Crystal record: Fr2AgYBr2Cl4 (I4/mmm)

This crystal was modelled from Fr2AgBiCl6 (Fm-3m; itself a constructed crystal) by replacing 33.3% of the Cl by Br in an ordered pattern, then replacing Bi by Y.

The geometry is from r2SCAN (our DFT code, 500 eV cutoff) under symmetry constraints. Single-point runs followed with the hybrid HSE06 (our DFT code). Values from PBEsol (our DFT code) and the machine-learned potential PET-MAD-S 1.6 follow a separate relaxation.

Computing times, on virtual CPUs of a shared AMD EPYC server
Method | k-points | One run
r2SCAN (our DFT code) | 4×4×4 | 65 s on 1 CPU
PBEsol (our DFT code) | 4×4×4 | 39 s on 1 CPU
TM (VASP) | 4×4×4 | not given
HSE06 (our DFT code) | 2×2×2 | 43 s on 1 CPU
HISS (our DFT code) | 2×2×2 | 58 s on 1 CPU
PET-MAD-S 1.6 | n/a | under 1 s on 1 CPU
One run is the wall time to compute the 10-atom cell from scratch, at fixed geometry with those k-points, plus any analysis of its bands, orbitals and charges, which differs between methods.

The formation energy's elemental references include the Br2 molecule.

Property | Method and value
Band gap (eV) | r2SCAN gives 4.09, HSE06 gives 4.89, PBEsol gives 3.33
Formation energy (eV/atom) | r2SCAN gives −2.078, PBEsol gives −1.818, PET-MAD-S 1.6 gives −2.072
Volume per atom (Å³) | r2SCAN gives 32.95, PBEsol gives 31.47, PET-MAD-S 1.6 gives 32.83
Mean static permittivity | r2SCAN gives 9.2, PBEsol gives 11.2
Bulk modulus (GPa) | PBEsol gives 28, PET-MAD-S 1.6 gives 25
Harmonic-mean electron mass (m_e) | r2SCAN gives 0.361, PBEsol gives 0.321

In r2SCAN the gap is indirect; the valence edge is mainly Ag d and Br p; the conduction edge is mainly Ag s and Fr s.

At 0 K, r2SCAN finds no imaginary vibration at the zone centre.

Tetragonal, I4/mmm (No. 139), with a = 7.663 Å, c = 11.222 Å
Br 4e (0, 0, 0.2503)
Cl 8h (0.257, 0.257, 0)
Ag 2a (0, 0, 0)
Y 2b (0, 0, 1/2)
Fr 4d (0, 1/2, 1/4)

Y has 2 Br at 2.80 and 4 Cl at 2.63 Å; Ag has 2 Br at 2.81 and 4 Cl at 2.79 Å.